Relaxed point defects in BeCdSn2As4 (I-42m)

Each is one defect in a periodic cell, named by the atoms that it adds and removes. Nearby atoms may have rearranged, and its site needn't be the most stable one. Unless it was free, the lattice is the bulk crystal's, which may come from another functional.

One interstitial Sn atom (As24Be6Cd6Sn13, charge +1, atomic moments summing to 0.6 μB), relaxed in r2SCAN:
49
Lattice="2.9504 -8.8511 -5.7468 2.9504 8.8511 -5.7468 8.8511 -2.9504 5.7468" pbc="T T T"
Sn 6.197 -2.814 -8.323
As 4.223 -4.331 -7.057
As 4.285 1.653 -7.027
As 7.747 -1.354 -6.861
Cd 5.884 -5.917 -5.767
Be 2.976 -2.948 -5.79
Be 8.862 -2.895 -5.683
Cd 11.756 0.038 -5.714
Cd 5.878 0.074 -5.69
Be 2.957 8.721 -5.735
As 4.263 -7.572 -4.49
As 7.519 -4.268 -4.496
As 4.308 -1.649 -4.486
As 7.579 1.644 -4.46
As 13.481 -4.346 -4.354
As 10.214 -1.636 -4.41
As 4.32 4.293 -4.433
Sn 8.77 5.834 -2.966
Sn 5.998 -8.773 -2.928
Sn 2.978 -5.92 -2.894
Sn 8.903 -5.822 -2.903
Sn 5.909 -2.969 -2.887
Sn 2.989 -0.061 -2.871
Sn 8.813 -0.048 -2.893
Sn 5.867 2.856 -2.937
Sn 11.83 -2.948 -2.844
As 6.996 4.675 -1.452
As 10.485 1.339 -1.391
As 7.292 -7.167 -1.331
As 4.587 -4.592 -1.301
As 10.502 -4.545 -1.265
As 1.323 -1.368 -1.321
As 7.213 -1.338 -1.279
As 4.574 1.307 -1.286
As 10.183 -10.808 -1.05
Cd 8.74 3.188 -0.421
Be 5.927 -5.9 -0.052
Cd 2.98 -2.947 -0.041
Cd 8.875 -2.915 -0.011
Be 5.944 0.031 -0.036
Be 11.798 -0.003 -0.012
As 10.545 -7.26 1.226
As 7.238 -4.571 1.231
As 4.612 -1.292 1.224
As 7.264 1.346 1.321
As 10.448 -1.348 1.396
Sn 10.122 1.617 1.522
Sn 8.896 -5.906 2.764
Sn 8.576 -0.327 3.176

As in place of one Be atom (As25Be5Cd6Sn12, charge +3), relaxed in r2SCAN:
48
Lattice="2.9504 -8.8511 -5.7468 2.9504 8.8511 -5.7468 8.8511 -2.9504 5.7468" pbc="T T T"
Sn 5.987 -2.995 -8.557
Sn 8.922 -0.071 -8.543
Sn 5.835 3.017 -8.542
As 4.262 -4.254 -7.024
As 7.523 -1.61 -6.969
As 4.278 1.628 -6.98
Cd 5.962 -5.844 -5.856
Be 8.831 2.933 -5.78
Be 8.839 -2.967 -5.746
Cd 5.893 0.004 -5.695
As 2.951 8.848 -5.745
Cd 11.732 0.054 -5.617
Cd 5.963 5.857 -5.627
As 7.519 -4.275 -4.458
As 4.262 -1.644 -4.461
As 10.136 -1.632 -4.456
As 7.535 1.626 -4.472
As 4.276 4.258 -4.457
As 13.307 -4.381 -4.353
As 4.388 -7.416 -4.347
Sn 8.85 -5.89 -2.887
Sn 5.905 -2.943 -2.88
Sn 8.818 -0.001 -2.872
Sn 3.022 0.082 -2.943
Sn 5.92 2.932 -2.892
Sn 11.712 2.899 -2.942
Sn 8.811 5.802 -2.928
Sn 11.729 -2.867 -2.807
As 10.374 -10.369 -1.373
As 1.43 -1.422 -1.391
As 7.24 -7.208 -1.283
As 4.587 -4.557 -1.283
As 10.472 -4.586 -1.287
As 7.216 -1.328 -1.282
As 4.603 1.325 -1.282
As 10.47 1.307 -1.295
As 7.196 4.577 -1.283
Cd 8.791 2.893 -0.112
Be 11.792 -5.884 -0.019
Cd 8.854 -2.94 -0.041
Be 5.918 -0.006 -0.026
Be 11.798 0.02 -0.017
As 7.227 -4.578 1.213
As 10.48 -1.324 1.233
As 10.489 -7.206 1.283
As 4.618 -1.311 1.299
As 7.21 1.32 1.285
Sn 8.93 0.057 2.797

As in place of one Be atom (As25Be5Cd6Sn12, charge +1, atomic moments summing to 1.1 μB), loosely relaxed in r2SCAN:
48
Lattice="2.9504 -8.8511 -5.7468 2.9504 8.8511 -5.7468 8.8511 -2.9504 5.7468" pbc="T T T"
Sn 5.951 -3.002 -8.56
Sn 8.923 -0.052 -8.522
Sn 5.868 2.986 -8.535
As 4.241 -4.294 -7.013
As 7.538 -1.642 -6.973
As 4.261 1.628 -6.971
Cd 5.95 -5.855 -5.801
Be 8.858 -2.964 -5.721
Cd 5.933 0.021 -5.724
Cd 11.742 0.018 -5.6
Cd 5.933 5.836 -5.64
As 4.306 -1.647 -4.493
As 7.54 -4.275 -4.436
As 13.394 -4.316 -4.351
As 10.144 -1.644 -4.402
As 7.551 1.638 -4.45
As 4.269 4.248 -4.427
As 4.43 -7.41 -4.282
Sn 3.01 0.031 -2.957
Sn 11.731 2.865 -2.996
Sn 8.732 5.838 -3.009
Sn 8.849 -5.906 -2.858
Sn 5.9 -2.956 -2.869
Sn 8.827 0.002 -2.858
Sn 5.915 2.931 -2.881
Sn 11.74 -2.924 -2.796
As 10.244 -10.335 -1.488
As 1.457 -1.508 -1.467
As 4.597 -4.567 -1.254
As 7.202 -1.319 -1.275
As 4.574 1.324 -1.297
As 10.478 1.325 -1.286
As 7.203 4.593 -1.294
As 7.258 -7.219 -1.234
As 10.448 -4.599 -1.234
Cd 8.862 2.985 -0.076
Be 5.899 -5.913 -0.019
Be 11.798 -5.903 -0.008
Cd 8.843 -2.925 -0.013
Be 5.898 0.017 -0.029
Be 11.793 0.022 -0.001
As 7.22 -4.571 1.226
As 4.546 -1.277 1.245
As 7.21 1.378 1.236
As 10.522 -7.253 1.275
As 10.469 -1.31 1.259
Sn 8.852 0.06 2.79
As 8.908 -2.886 5.61

As in place of one Cd atom (As25Be6Cd5Sn12, charge +3), relaxed in r2SCAN:
48
Lattice="2.9504 -8.8511 -5.7468 2.9504 8.8511 -5.7468 8.8511 -2.9504 5.7468" pbc="T T T"
Sn 5.824 -2.958 -8.645
As 4.267 -4.308 -7.058
As 7.472 -1.554 -6.989
As 4.348 1.565 -6.981
Cd 5.912 -5.871 -5.753
As 5.907 0.003 -5.73
Cd 5.881 5.911 -5.74
Be 8.858 -2.903 -5.64
Be 2.935 2.893 -5.639
As 4.284 -7.519 -4.501
As 7.546 -4.277 -4.462
As 13.441 -4.271 -4.515
As 4.321 -1.585 -4.503
As 7.483 1.585 -4.492
As 4.261 4.292 -4.451
As 10.261 -1.577 -4.445
Sn 5.92 -8.775 -2.899
Sn 3.039 -5.884 -2.906
Sn 8.872 -5.918 -2.903
Sn 5.98 -2.955 -2.866
Sn 11.802 -3.034 -2.892
Sn 2.934 0.061 -2.859
Sn 11.804 2.949 -2.867
Sn 8.83 5.913 -2.851
Sn 8.877 -0.074 -2.821
Sn 5.824 2.973 -2.834
As 10.475 -10.47 -1.285
As 7.26 -7.223 -1.287
As 10.441 -4.579 -1.282
As 4.566 -4.522 -1.296
As 1.34 -1.329 -1.298
As 4.567 1.321 -1.257
As 10.534 1.273 -1.282
As 7.169 4.627 -1.273
As 7.207 -1.331 -1.234
Be 5.871 -5.921 -0.146
Be 11.837 -5.881 -0.132
Cd 8.943 -8.782 -0.002
Cd 8.756 -3.048 0.034
Be 5.864 -0.011 0.013
Cd 8.842 2.937 -0.01
As 10.565 -7.145 1.32
As 7.095 -4.688 1.341
As 10.41 -1.387 1.27
As 4.541 -1.341 1.305
As 7.219 1.311 1.251
Sn 8.821 -0.016 2.843
Be 8.867 -2.934 5.692

Be in place of one As atom (As23Be7Cd6Sn12, charge +1), relaxed in r2SCAN:
48
Lattice="2.9504 -8.8511 -5.7468 2.9504 8.8511 -5.7468 8.8511 -2.9504 5.7468" pbc="T T T"
Be 6.517 0.62 -9.632
Sn 6.014 -2.942 -8.505
As 4.247 -4.272 -7.013
As 7.623 -1.59 -6.954
As 4.315 1.712 -6.961
Cd 6.092 -5.725 -5.924
Cd 11.74 0.043 -5.754
Be 2.942 -2.937 -5.729
Be 8.88 -2.942 -5.677
Cd 5.922 0.013 -5.729
Be 2.983 3 -5.703
As 4.301 -1.627 -4.47
As 7.554 -4.247 -4.373
As 10.198 -1.595 -4.41
As 7.544 1.638 -4.437
As 4.315 4.312 -4.41
As 13.752 -3.946 -4.259
Sn 5.782 -8.852 -3.041
Sn 2.943 -6.017 -3.046
Sn 2.971 0.021 -2.935
Sn 8.839 -5.922 -2.821
Sn 5.867 -2.955 -2.827
Sn 11.791 -2.842 -2.759
Sn 8.863 0.032 -2.828
Sn 5.947 2.967 -2.838
As 7.145 -7.287 -1.352
As 4.499 -4.646 -1.359
As 1.385 -1.373 -1.369
As 10.425 -10.408 -1.349
As 10.498 -4.575 -1.273
As 7.235 -1.316 -1.264
As 4.588 1.292 -1.273
As 10.539 1.375 -1.255
As 7.265 4.64 -1.243
Be 11.52 5.618 -0.508
Be 5.874 -5.912 -0.07
Cd 3.008 -2.975 -0.004
Cd 8.852 -2.956 0.003
Be 5.954 0.022 0.014
Cd 8.925 3.024 -0.045
As 10.473 -7.237 1.232
As 7.201 -4.59 1.245
As 4.593 -1.295 1.24
As 10.491 -1.305 1.251
As 7.276 1.404 1.285
Sn 8.858 -5.924 2.788
Sn 5.876 -2.935 2.803
Sn 8.881 0.011 2.822

Be in place of one As atom (As23Be7Cd6Sn12, charge +3), relaxed in r2SCAN:
48
Lattice="2.9504 -8.8511 -5.7468 2.9504 8.8511 -5.7468 8.8511 -2.9504 5.7468" pbc="T T T"
Be 6.436 0.53 -9.486
Sn 6.005 -2.96 -8.54
As 4.246 -4.261 -7.047
As 7.608 -1.575 -6.992
As 4.306 1.717 -7.001
Cd 6.087 -5.718 -5.949
Be 2.964 -2.939 -5.7
Cd 5.906 0.014 -5.723
Cd 11.741 0.015 -5.748
Be 8.84 2.948 -5.716
Be 2.967 3.012 -5.657
Be 8.897 -2.943 -5.648
As 4.299 -1.621 -4.469
As 7.546 -4.241 -4.406
As 10.177 -1.581 -4.425
As 7.534 1.63 -4.441
As 4.329 4.291 -4.427
As 13.707 -3.988 -4.291
Sn 5.847 -8.823 -2.986
Sn 2.977 -5.961 -2.975
Sn 2.972 0.025 -2.928
Sn 8.869 -5.905 -2.846
Sn 5.886 -2.933 -2.84
Sn 11.774 -2.853 -2.784
Sn 8.843 0.03 -2.823
Sn 5.941 2.953 -2.836
As 10.428 -10.393 -1.369
As 7.157 -7.225 -1.352
As 1.395 -1.381 -1.373
As 4.564 -4.639 -1.348
As 10.502 -4.575 -1.28
As 7.231 -1.319 -1.255
As 4.585 1.291 -1.278
As 10.548 1.351 -1.275
As 7.252 4.652 -1.269
Be 11.507 5.608 -0.511
Cd 8.9 3.004 -0.081
Cd 2.985 -2.982 0.004
Cd 8.861 -2.954 -0.002
Be 5.941 0.031 0.03
As 10.484 -7.254 1.194
As 4.58 -1.298 1.209
As 10.496 -1.316 1.242
As 7.231 -4.572 1.255
As 7.278 1.401 1.261
Sn 8.869 -5.931 2.805
Sn 5.878 -2.927 2.809
Sn 8.885 0.017 2.808

Be in place of one As atom (As23Be7Cd6Sn12, charge -1), loosely relaxed in r2SCAN:
48
Lattice="2.9504 -8.8511 -5.7468 2.9504 8.8511 -5.7468 8.8511 -2.9504 5.7468" pbc="T T T"
Be 6.716 0.822 -9.867
Sn 8.715 0.052 -8.685
Sn 5.943 2.81 -8.678
Sn 5.995 -2.895 -8.474
As 4.31 -4.345 -6.986
As 7.635 -1.605 -6.899
As 4.276 1.744 -6.908
Cd 5.138 -6.673 -5.757
Cd 5.924 0.036 -5.739
Cd 11.759 0.004 -5.722
Be 2.943 3.032 -5.668
Be 8.782 -3.053 -5.629
As 7.324 -4.497 -4.571
As 4.298 -1.653 -4.529
As 10.161 -1.649 -4.396
As 7.527 1.668 -4.412
As 4.306 4.36 -4.399
As 13.863 -3.842 -4.303
Sn 3.024 0.005 -2.96
Sn 8.794 -5.893 -2.908
Sn 5.897 -3.013 -2.924
Sn 11.87 -2.839 -2.777
Sn 8.865 0.042 -2.826
Sn 5.9 2.993 -2.796
As 10.432 -10.387 -1.403
As 1.374 -1.319 -1.406
As 7.197 -7.253 -1.299
As 4.525 -4.579 -1.307
As 10.506 -4.591 -1.337
As 7.208 -1.33 -1.314
As 10.528 1.416 -1.256
As 7.27 4.672 -1.257
As 4.504 1.365 -1.241
Be 11.783 -5.956 -0.04
Be 5.883 -5.885 -0.047
Cd 2.987 -2.896 -0.003
Cd 8.886 -2.938 -0.05
Be 5.913 0.044 -0.049
Cd 9.028 3.176 -0.009
As 7.222 -4.562 1.223
As 7.278 1.467 1.188
As 10.498 -7.277 1.286
As 10.468 -1.285 1.275
As 4.571 -1.234 1.275
Sn 8.877 -5.891 2.781
Sn 5.892 -2.896 2.782
Sn 8.826 0.099 2.792
Be 9.048 -2.711 5.352

Be in place of one As atom (As23Be7Cd6Sn12, charge +2, atomic moments summing to 0.6 μB), relaxed in r2SCAN:
48
Lattice="2.9504 -8.8511 -5.7468 2.9504 8.8511 -5.7468 8.8511 -2.9504 5.7468" pbc="T T T"
Be 6.475 0.57 -9.557
Sn 6.008 -2.953 -8.521
As 4.247 -4.269 -7.03
As 7.612 -1.587 -6.968
As 4.307 1.711 -6.977
Cd 6.092 -5.721 -5.939
Be 8.833 2.945 -5.767
Be 2.953 -2.94 -5.72
Be 8.886 -2.943 -5.662
Cd 5.913 0.014 -5.723
Cd 11.742 0.029 -5.747
Be 2.974 3.007 -5.681
As 4.297 -1.625 -4.472
As 7.551 -4.246 -4.389
As 10.187 -1.59 -4.418
As 7.54 1.635 -4.439
As 4.322 4.303 -4.421
As 13.728 -3.97 -4.277
Sn 5.812 -8.842 -3.01
Sn 2.959 -5.995 -3.005
Sn 2.973 0.023 -2.933
Sn 8.857 -5.915 -2.833
Sn 5.877 -2.941 -2.836
Sn 11.783 -2.85 -2.769
Sn 8.853 0.03 -2.825
Sn 5.944 2.962 -2.837
As 10.425 -10.401 -1.36
As 7.151 -7.257 -1.353
As 4.534 -4.643 -1.356
As 1.392 -1.376 -1.373
As 10.498 -4.575 -1.274
As 7.233 -1.317 -1.261
As 4.586 1.293 -1.279
As 10.541 1.366 -1.265
As 7.259 4.646 -1.256
Be 11.525 5.625 -0.506
Cd 8.912 3.016 -0.062
Cd 2.998 -2.976 -0.002
Cd 8.858 -2.95 -0.002
Be 5.947 0.027 0.016
As 10.479 -7.245 1.216
As 7.218 -4.579 1.247
As 4.589 -1.298 1.225
As 10.493 -1.308 1.248
As 7.277 1.402 1.271
Sn 8.862 -5.925 2.798
Sn 5.879 -2.934 2.807
Sn 8.88 0.015 2.815

Be in place of one Sn atom (As24Be7Cd6Sn11, charge -2), relaxed in r2SCAN:
48
Lattice="2.9504 -8.8511 -5.7468 2.9504 8.8511 -5.7468 8.8511 -2.9504 5.7468" pbc="T T T"
Sn 5.91 -2.945 -8.611
As 4.431 1.826 -7.203
As 4.281 -4.273 -7.012
As 7.519 -1.591 -7.018
Be 8.84 -2.94 -5.752
Cd 5.817 0.084 -5.828
Be 3.004 2.911 -5.818
Be 3.001 -8.801 -5.705
Cd 5.82 -5.967 -5.645
As 7.512 -4.28 -4.463
As 13.436 -4.261 -4.456
As 4.285 -1.619 -4.479
As 10.2 -1.628 -4.458
As 7.515 1.617 -4.473
As 4.273 4.284 -4.478
As 4.08 -7.379 -4.286
Sn 5.823 -8.778 -2.918
Be 2.942 -5.896 -2.895
Sn 8.858 -5.881 -2.856
Sn 2.95 -0.022 -2.865
Sn 8.841 -0.015 -2.877
Sn 5.887 2.946 -2.885
Sn 5.817 -3.04 -2.844
Sn 11.886 -2.871 -2.821
As 4.417 -4.774 -1.466
As 10.478 -10.465 -1.262
As 7.232 -7.23 -1.27
As 10.515 -4.559 -1.273
As 7.192 -1.359 -1.294
As 1.317 -1.336 -1.266
As 4.556 1.339 -1.264
As 10.477 1.32 -1.285
As 7.22 4.582 -1.288
Be 5.838 -5.87 -0.07
Cd 3.021 -3.032 -0.103
Be 11.758 -5.949 0.049
Cd 8.846 -2.961 0.01
Be 5.885 -0.015 -0.009
Cd 8.863 2.958 0.005
Cd 8.923 -8.767 0.088
As 7.216 -4.612 1.279
As 4.533 -1.329 1.274
As 10.503 -1.328 1.271
As 7.224 1.319 1.292
As 10.667 -7.365 1.449
Sn 8.927 -5.972 2.824
Sn 5.911 -2.938 2.864
Sn 8.871 -0.007 2.878

Cd in place of one As atom (As23Be6Cd7Sn12, charge +1), loosely relaxed in r2SCAN:
48
Lattice="2.9504 -8.8511 -5.7468 2.9504 8.8511 -5.7468 8.8511 -2.9504 5.7468" pbc="T T T"
Sn 5.984 -2.969 -8.52
As 4.248 -4.298 -6.981
As 7.605 -1.584 -6.998
As 4.309 1.708 -7.011
Cd 5.995 -5.834 -5.8
Cd 5.922 0.03 -5.766
Be 8.842 -2.96 -5.717
Be 2.954 -2.906 -5.748
Cd 11.784 0.039 -5.694
Be 2.962 2.979 -5.739
Cd 5.939 5.91 -5.652
As 4.315 -1.612 -4.476
Cd 3.815 -7.957 -4.36
As 7.528 -4.269 -4.382
As 10.173 -1.609 -4.45
As 7.523 1.641 -4.44
As 4.289 4.279 -4.414
As 13.57 -4.15 -4.348
Sn 5.999 -8.884 -2.964
Sn 2.9 -5.785 -2.953
Sn 2.971 0.015 -2.925
Sn 8.862 0.028 -2.86
Sn 8.841 5.862 -2.892
Sn 8.864 -5.901 -2.815
Sn 5.885 -2.929 -2.825
Sn 11.795 -2.852 -2.824
Sn 5.914 2.944 -2.828
As 10.441 -10.431 -1.31
As 7.215 -7.241 -1.28
As 4.531 -4.559 -1.283
As 10.518 -4.541 -1.287
As 1.384 -1.381 -1.346
As 7.263 -1.307 -1.276
As 10.503 1.357 -1.267
As 4.567 1.275 -1.245
As 7.233 4.593 -1.236
Be 11.435 5.507 -0.527
Be 5.87 -5.9 -0.033
Cd 8.853 -2.961 0.007
Be 5.972 0.004 0.005
Cd 8.91 3.003 0.007
As 10.438 -7.134 1.241
As 7.203 -4.585 1.258
As 4.69 -1.346 1.272
As 10.487 -1.313 1.261
As 7.261 1.381 1.303
Sn 8.819 -5.906 2.818
Sn 8.878 0 2.838

Cd in place of one As atom (As23Be6Cd7Sn12, charge +3), relaxed in r2SCAN:
48
Lattice="2.9504 -8.8511 -5.7468 2.9504 8.8511 -5.7468 8.8511 -2.9504 5.7468" pbc="T T T"
Sn 5.972 -2.975 -8.56
As 4.244 -4.287 -7.015
As 7.573 -1.569 -7.018
As 4.315 1.686 -7.03
Cd 5.976 -5.832 -5.823
Be 8.857 -2.96 -5.706
Be 2.966 -2.922 -5.736
Cd 5.914 0.024 -5.729
Cd 11.76 -0.022 -5.684
Be 2.964 2.994 -5.716
Be 8.838 2.96 -5.692
Cd 5.892 5.893 -5.663
As 4.301 -1.619 -4.47
Cd 3.831 -7.953 -4.423
As 7.518 -4.268 -4.418
As 13.552 -4.161 -4.376
As 10.141 -1.612 -4.435
As 7.521 1.635 -4.426
As 4.299 4.261 -4.419
Sn 2.97 0.02 -2.93
Sn 11.772 2.915 -2.91
Sn 8.824 5.866 -2.892
Sn 6.059 -8.875 -2.833
Sn 8.896 -5.877 -2.848
Sn 2.913 -5.728 -2.816
Sn 5.912 -2.901 -2.849
Sn 11.79 -2.872 -2.846
Sn 8.842 0.028 -2.836
Sn 5.912 2.939 -2.822
As 1.389 -1.384 -1.357
As 10.437 -10.413 -1.338
As 7.241 -7.176 -1.264
As 4.608 -4.544 -1.262
As 10.521 -4.545 -1.285
As 7.248 -1.309 -1.256
As 10.507 1.339 -1.265
As 4.558 1.276 -1.249
As 7.228 4.602 -1.25
Be 11.394 5.479 -0.549
Cd 8.871 -2.946 -0.007
Be 5.946 0.018 0.014
Cd 8.9 2.999 -0.011
As 10.47 -7.204 1.204
As 4.628 -1.327 1.238
As 10.502 -1.319 1.244
As 7.242 -4.561 1.264
As 7.26 1.376 1.281
Sn 8.887 0.004 2.813

Cd in place of one As atom (As23Be6Cd7Sn12, charge -1), loosely relaxed in r2SCAN:
48
Lattice="2.9504 -8.8511 -5.7468 2.9504 8.8511 -5.7468 8.8511 -2.9504 5.7468" pbc="T T T"
Sn 5.952 -2.896 -8.574
Sn 5.942 2.932 -8.57
As 4.258 -4.252 -7.046
As 7.581 -1.623 -6.959
As 4.241 1.69 -6.937
Cd 5.914 -5.928 -5.917
Cd 5.898 0.009 -5.757
Be 8.803 -3.016 -5.698
Cd 5.901 5.957 -5.669
Cd 11.829 -0.02 -5.647
Cd 4.081 -7.705 -4.613
As 4.293 -1.641 -4.466
As 7.546 1.625 -4.469
As 7.463 -4.353 -4.416
As 13.597 -4.088 -4.419
As 10.156 -1.656 -4.423
As 4.266 4.289 -4.428
Sn 5.917 -8.787 -2.856
Sn 2.952 -0.014 -2.902
Sn 5.926 2.947 -2.871
Sn 8.846 -5.93 -2.826
Sn 5.869 -2.978 -2.825
Sn 11.832 -2.891 -2.82
Sn 8.854 0.01 -2.846
As 10.375 -10.46 -1.379
As 1.326 -1.391 -1.372
As 10.513 -4.58 -1.292
As 7.243 -1.337 -1.274
As 4.623 1.271 -1.315
As 10.476 1.369 -1.267
As 7.223 4.599 -1.274
As 7.282 -7.238 -1.186
As 4.558 -4.534 -1.187
Be 5.918 -5.891 -0.015
Be 11.783 -5.919 0.019
Cd 8.861 -2.983 0.002
Be 5.942 -0.019 0.009
Be 11.75 0.025 0.041
Cd 8.935 3.076 0.034
As 10.512 -7.25 1.32
As 7.21 -4.598 1.27
As 4.587 -1.277 1.305
As 10.45 -1.319 1.3
As 7.254 1.389 1.255
Sn 8.857 -5.943 2.792
Sn 5.855 -2.95 2.79
Sn 8.821 0.013 2.853
Be 8.74 -3.035 5.3

Cd in place of one As atom (As23Be6Cd7Sn12, charge +2, atomic moments summing to 0.6 μB), loosely relaxed in r2SCAN:
48
Lattice="2.9504 -8.8511 -5.7468 2.9504 8.8511 -5.7468 8.8511 -2.9504 5.7468" pbc="T T T"
Sn 5.978 -2.971 -8.542
As 4.246 -4.29 -7
As 7.586 -1.578 -7.006
As 4.314 1.696 -7.02
Cd 5.996 -5.82 -5.825
Be 8.851 -2.959 -5.711
Be 2.96 -2.913 -5.743
Cd 5.919 0.027 -5.747
Cd 11.774 0.006 -5.691
Be 2.965 2.986 -5.728
Be 8.832 2.958 -5.731
Cd 5.913 5.901 -5.659
As 4.308 -1.616 -4.474
Cd 3.809 -7.97 -4.378
As 7.526 -4.266 -4.4
As 13.555 -4.16 -4.365
As 10.158 -1.609 -4.443
As 7.524 1.639 -4.433
As 4.294 4.269 -4.418
Sn 6.025 -8.877 -2.894
Sn 2.913 -5.758 -2.883
Sn 2.972 0.018 -2.928
Sn 11.773 2.926 -2.92
Sn 8.83 5.866 -2.893
Sn 8.878 -5.889 -2.831
Sn 5.899 -2.916 -2.838
Sn 11.793 -2.862 -2.834
Sn 8.853 0.029 -2.847
Sn 5.915 2.941 -2.826
As 1.388 -1.383 -1.353
As 10.439 -10.422 -1.325
As 7.228 -7.208 -1.269
As 4.572 -4.55 -1.27
As 10.518 -4.542 -1.286
As 7.254 -1.307 -1.266
As 10.505 1.349 -1.265
As 4.563 1.277 -1.247
As 7.231 4.598 -1.243
Be 11.419 5.496 -0.534
Cd 8.862 -2.951 -0.002
Be 5.956 0.01 0.01
Cd 8.898 2.995 -0.007
As 10.455 -7.169 1.22
As 7.225 -4.571 1.264
As 4.656 -1.337 1.254
As 10.495 -1.315 1.251
As 7.257 1.376 1.294
Sn 8.883 0.002 2.825

Cd in place of one Sn atom (As24Be6Cd7Sn11, charge -2), relaxed in r2SCAN:
48
Lattice="2.9504 -8.8511 -5.7468 2.9504 8.8511 -5.7468 8.8511 -2.9504 5.7468" pbc="T T T"
Sn 5.894 -2.952 -8.615
Cd 5.899 2.936 -8.614
As 4.262 -4.261 -7.005
As 7.518 -1.607 -7.034
As 4.236 1.641 -7.016
Be 8.833 -2.944 -5.761
Cd 5.846 0.022 -5.768
Cd 5.866 -5.936 -5.704
As 4.25 -7.562 -4.474
As 7.51 -4.268 -4.463
As 13.426 -4.264 -4.454
As 10.18 -1.616 -4.482
As 7.541 1.624 -4.492
As 4.259 4.274 -4.479
As 4.284 -1.645 -4.445
Sn 5.867 -8.836 -2.932
Sn 8.826 -5.898 -2.869
Sn 2.961 -0.014 -2.861
Sn 8.869 0.014 -2.884
Sn 5.906 2.945 -2.906
Sn 5.878 -2.99 -2.816
Sn 11.812 -2.906 -2.848
As 7.196 -7.236 -1.301
As 4.595 -4.605 -1.273
As 10.463 -4.556 -1.316
As 1.338 -1.361 -1.288
As 7.242 -1.307 -1.296
As 4.589 1.344 -1.284
As 10.494 1.341 -1.297
As 7.214 4.577 -1.289
As 10.466 -10.492 -1.243
Cd 8.864 -8.79 0.016
Be 5.917 -5.863 -0.009
Be 11.747 -5.879 -0.01
Cd 3.008 -2.976 -0.022
Cd 8.845 -2.95 0.007
Be 0.046 -0.029 -0.019
Be 5.909 -0.002 -0.01
Be 11.768 -0.04 -0.007
Cd 8.864 2.957 -0.002
As 10.506 -7.22 1.266
As 7.236 -4.584 1.311
As 4.592 -1.327 1.297
As 10.455 -1.324 1.324
As 7.227 1.329 1.296
Sn 8.914 -5.927 2.814
Sn 5.915 -2.95 2.878
Sn 8.833 -0.007 2.91

Cd in place of one Sn atom (As24Be6Cd7Sn11, charge -1, atomic moments summing to 0.6 μB), relaxed in r2SCAN:
48
Lattice="2.9504 -8.8511 -5.7468 2.9504 8.8511 -5.7468 8.8511 -2.9504 5.7468" pbc="T T T"
Sn 5.898 -2.948 -8.627
Cd 5.899 2.932 -8.633
As 4.271 -4.255 -7.019
As 7.511 -1.604 -7.035
As 4.233 1.661 -7.046
Be 8.831 -2.944 -5.753
Cd 5.845 0.034 -5.769
Cd 5.876 -5.925 -5.725
As 4.263 -7.556 -4.506
As 7.509 -4.268 -4.472
As 13.424 -4.267 -4.465
As 4.284 -1.629 -4.451
As 10.17 -1.615 -4.481
As 7.533 1.624 -4.485
As 4.269 4.269 -4.479
Sn 5.859 -8.837 -2.921
Sn 8.832 -5.893 -2.875
Sn 11.813 -2.915 -2.854
Sn 2.957 -0.012 -2.855
Sn 8.86 0.008 -2.876
Sn 5.902 2.944 -2.892
Sn 8.86 5.899 -2.857
Sn 5.895 -2.97 -2.828
As 10.467 -10.49 -1.251
As 7.181 -7.21 -1.304
As 4.614 -4.617 -1.313
As 10.461 -4.557 -1.311
As 1.354 -1.369 -1.275
As 7.239 -1.307 -1.283
As 4.593 1.331 -1.282
As 10.5 1.324 -1.295
As 7.213 4.575 -1.284
Cd 8.844 -8.81 0.01
Be 5.913 -5.858 0.037
Be 11.765 -5.88 -0.002
Cd 3.02 -2.997 -0.012
Cd 8.85 -2.949 0.013
Be 0.038 -0.031 -0.014
Be 5.904 -0.004 0.011
Be 11.773 -0.049 0.023
Cd 8.862 2.949 -0.001
As 10.479 -7.212 1.231
As 7.245 -4.575 1.317
As 4.586 -1.337 1.296
As 10.453 -1.328 1.328
As 7.228 1.328 1.296
Sn 8.91 -5.929 2.841
Sn 8.833 -0.003 2.91

Sn in place of one Be atom (As24Be5Cd6Sn13, charge +2), loosely relaxed in r2SCAN:
48
Lattice="2.9504 -8.8511 -5.7468 2.9504 8.8511 -5.7468 8.8511 -2.9504 5.7468" pbc="T T T"
Sn 5.9 -0.001 -11.489
Sn 5.958 -3.012 -8.526
Sn 8.94 -0.043 -8.522
Sn 5.872 3.028 -8.513
As 4.253 -4.3 -7.007
As 7.542 -1.618 -6.976
As 4.28 1.633 -6.98
Cd 5.982 -5.848 -5.815
Be 8.857 -2.957 -5.736
Cd 5.918 0.01 -5.723
Cd 11.75 0.041 -5.635
Cd 5.931 5.853 -5.649
As 4.299 -1.648 -4.501
As 7.538 1.632 -4.467
As 7.546 -4.263 -4.448
As 10.162 -1.635 -4.44
As 4.259 4.261 -4.449
As 4.454 -7.358 -4.262
As 13.246 -4.451 -4.278
Sn 3.029 0.05 -2.976
Sn 11.743 2.889 -2.969
Sn 8.784 5.848 -2.962
Sn 8.855 -5.898 -2.876
Sn 5.907 -2.945 -2.882
Sn 8.83 0.001 -2.871
Sn 5.914 2.941 -2.888
Sn 11.726 -2.907 -2.775
As 10.309 -10.31 -1.466
As 1.486 -1.482 -1.477
As 7.211 -1.319 -1.287
As 4.586 1.322 -1.302
As 10.48 1.321 -1.3
As 7.204 4.598 -1.298
As 7.256 -7.201 -1.248
As 10.447 -4.593 -1.244
As 4.604 -4.538 -1.249
Cd 8.782 2.902 -0.119
Be 5.887 -5.913 -0.025
Be 11.797 -5.9 -0.015
Cd 8.826 -2.939 -0.019
Be 5.892 -0.006 -0.035
Be 11.792 0.016 -0.016
As 7.211 -4.579 1.23
As 10.471 -1.324 1.23
As 7.186 1.337 1.247
As 10.51 -7.243 1.277
As 4.561 -1.299 1.262
Sn 8.892 0.07 2.769
